Relaxed structures from a DFT study of the aqueous equilibrium [B(OH)3] + C2H5NO2 ⇌ [B(C2H4NO2)(OH)2] + H2O; ligand, in any protonation state: glycinate

They can include metastable forms and fragments. Learned potentials proposed many of the starting structures.

A dissolved species (1 B, 2 C, 6 H, 1 N and 4 O atoms, singlet), relaxed in B3LYP-D4 in a continuum of water:
14
pbc="F F F"
B 0.754 0.061 0.742
N 0.269 -0.546 -0.723
C -1.16 -0.188 -0.859
C -1.367 0.962 0.113
O -0.332 1.109 0.909
O -2.369 1.656 0.158
H 0.819 -0.127 -1.481
H 0.419 -1.558 -0.772
H -1.426 0.103 -1.883
H -1.794 -1.03 -0.549
O 2.059 0.611 0.677
O 0.589 -0.923 1.757
H 1.393 -1.446 1.889
H 2.147 1.318 0.023

A dissolved species (1 B, 2 C, 8 H, 1 N and 5 O atoms, singlet), relaxed in B3LYP-D4 in a continuum of water:
17
pbc="F F F"
B 0.927 -1.246 1.615
N -1.217 1.633 -1.907
C 0.048 1.011 -1.444
C -0.179 0.189 -0.185
O -1.306 0.08 0.304
O 0.902 -0.346 0.268
H -1.938 0.925 -2.106
H -1.608 2.273 -1.201
H 0.435 0.368 -2.247
H 0.778 1.807 -1.249
O 0.66 -0.361 2.727
O 2.278 -1.718 1.729
O -0.014 -2.331 1.416
H -1.065 2.175 -2.769
H -0.265 -0.078 2.74
H 2.468 -2.393 1.064
H -0.902 -1.985 1.246

A dissolved species (1 B, 2 C, 6 H, 1 N and 4 O atoms, singlet), relaxed in B3LYP-D4 in a continuum of water:
14
pbc="F F F"
B -0.515 -0.803 0.214
N 0.358 0.005 -0.911
C 0.813 1.257 -0.263
C -0.114 1.439 0.928
O -0.838 0.366 1.138
O -0.169 2.451 1.608
H 1.144 -0.558 -1.25
H -0.232 0.212 -1.724
H 0.766 2.119 -0.941
H 1.844 1.145 0.101
O -1.661 -1.326 -0.445
O 0.295 -1.709 0.961
H -2.078 -2.033 0.068
H 0.386 -2.564 0.517

A dissolved species (1 B, 2 C, 6 H, 1 N and 4 O atoms, singlet), relaxed in B3LYP-D4 in a continuum of water:
14
pbc="F F F"
B -0.073 0.372 0.901
N 0.866 -0.461 -0.149
C 0.102 -0.552 -1.414
C -1.336 -0.248 -1.026
O -1.418 0.188 0.208
O -2.292 -0.38 -1.773
H 1.777 -0.01 -0.28
H 1.05 -1.395 0.232
H 0.188 -1.54 -1.884
H 0.448 0.213 -2.123
O -0.166 -0.253 2.176
O 0.396 1.72 0.854
H 0.518 0.065 2.781
H -0.058 2.281 1.498

A dissolved species with 12 outer waters (1 B, 2 C, 30 H, 1 N and 16 O atoms, singlet), relaxed in B3LYP-D4 in a continuum of water:
50
pbc="F F F"
B 0.77 -0.792 0.184
N 1.85 -1.177 -0.956
C 1.14 -1.12 -2.252
C -0.333 -1.124 -1.893
O -0.515 -0.997 -0.604
O -1.244 -1.217 -2.705
H 2.697 -0.574 -0.964
H 2.163 -2.145 -0.776
H 1.389 -1.968 -2.903
H 1.373 -0.185 -2.779
O 0.748 -1.744 1.264
O 0.95 0.577 0.559
H 1.349 -1.485 1.977
H 0.35 0.838 1.31
O -0.668 1.234 2.629
H -1.023 0.329 2.791
H -1.445 1.713 2.263
O 0.268 2.276 -1.488
H 0.741 3.111 -1.351
H 0.555 1.692 -0.744
O -3.755 -0.398 0.977
H -4.651 -0.706 1.179
H -3.706 -0.336 -0.017
O 4.186 -5.017 1.264
H 4.844 -4.339 1.485
H 3.972 -5.432 2.115
O -3.004 2.193 1.452
H -3.658 2.735 1.916
H -3.402 1.289 1.373
O -3.55 0.028 -1.683
H -2.813 -0.5 -2.057
H -3.176 0.94 -1.612
O -1.703 -1.373 2.632
H -2.403 -1.134 1.985
H -0.925 -1.636 2.095
O 1.923 -3.989 -0.028
H 2.709 -4.328 0.455
H 1.447 -3.427 0.616
O -3.428 4.834 -2.405
H -3.117 5.575 -1.864
H -3.059 4.031 -1.964
O -2.454 2.541 -1.239
H -1.471 2.467 -1.326
H -2.631 2.524 -0.27
O 4.205 0.478 -1.166
H 4.041 1.007 -0.346
H 5.01 -0.029 -0.983
O 3.317 1.844 1.032
H 3.681 1.555 1.882
H 2.457 1.363 0.941
